Relaxed crystal structures

(H3O)2ThBr6 (P321), relaxed in r2SCAN+rVV10:
{"group": "P321", "cell": {"a": 7.306, "c": 7.221}, "sites": [["Th", "1a", 0, 0, 0], ["O", "2d", "1/3", "2/3", 0.3383], ["H", "6g", 0.2025, 0.5337, 0.2972], ["Br", "6g", 0.0885, 0.3397, 0.7548]]}

ThOF2 (P63/mmc), relaxed in r2SCAN+rVV10:
{"group": "P6_3/mmc", "cell": {"a": 3.986, "c": 7.484}, "sites": [["Th", "2c", "1/3", "2/3", 0.25], ["O", "2b", 0, 0, 0.25], ["F", "4f", "1/3", "2/3", 0.5755]]}

Th(SO4)2 (I4/m), relaxed in r2SCAN+rVV10:
{"group": "I4/m", "cell": {"a": 6.103, "c": 8.931}, "sites": [["Th", "2a", 0, 0, 0], ["S", "4d", 0, 0.5, 0.25], ["O", "16i", 0.3136, 0.0635, 0.155]]}

Th(SO4)2 (I-4m2), relaxed in r2SCAN+rVV10:
{"group": "I-4m2", "cell": {"a": 6.921, "c": 6.134}, "sites": [["Th", "2a", 0, 0, 0], ["S", "2b", 0, 0, 0.5], ["S", "2c", 0, 0.5, 0.25], ["O", "8i", 0.1704, 0, 0.3531], ["O", "8i", 0.3268, 0, 0.8895]]}

ThS2O7(SO4) (C2), relaxed in r2SCAN+rVV10:
{"group": "C2", "cell": {"a": 11.627, "b": 6.154, "c": 6.575, "beta": 123.88}, "sites": [["Th", "2b", 0, 0, 0.5], ["S", "2b", 0, 0.5048, 0.5], ["S", "4c", 0.1435, 0.1884, 0.1416], ["O", "2a", 0, 0.3305, 0], ["O", "4c", 0.2472, 0.3535, 0.2704], ["O", "4c", 0.1274, 0.0387, 0.294], ["O", "4c", 0.1484, 0.0802, -0.0497], ["O", "4c", 0.1192, 0.3572, 0.5875], ["O", "4c", -0.0185, 0.6531, 0.3056]]}

ThP2O7 (R-3), relaxed in r2SCAN+rVV10:
{"group": "R-3", "cell": {"a": 5.747, "c": 19.747}, "sites": [["Th", "3a", 0, 0, 0], ["P", "6c", 0, 0, 0.4205], ["O", "3b", 0, 0, 0.5], ["O", "18f", 0.233, 0.3789, 0.0651]]}

ThP2O7 (C2/c), relaxed in r2SCAN+rVV10:
{"group": "C2/c", "cell": {"a": 10.099, "b": 5.576, "c": 12.945, "beta": 104.59}, "sites": [["Th", "4c", 0.25, 0.25, 0], ["P", "8f", 0.0347, 0.2255, 0.3679], ["O", "4e", 0, 0.3322, 0.25], ["O", "8f", 0.1006, 0.1807, 0.1043], ["O", "8f", 0.1164, 0.0038, 0.871], ["O", "8f", 0.1176, 0.4227, 0.4355]]}

ThP2O7 (P21/m), relaxed in r2SCAN+rVV10:
{"group": "P2_1/m", "cell": {"a": 7.067, "b": 5.881, "c": 8.382, "beta": 105.18}, "sites": [["Th", "2e", 0.1839, 0.25, 0.2718], ["P", "2e", 0.1181, 0.25, 0.817], ["P", "2e", 0.4812, 0.25, 0.7191], ["O", "2e", 0.0853, 0.25, 0.9888], ["O", "2e", 0.3404, 0.25, 0.5476], ["O", "2e", 0.3514, 0.25, 0.8495], ["O", "4f", 0.0394, 0.0354, 0.7214], ["O", "4f", 0.3952, 0.5362, 0.2468]]}
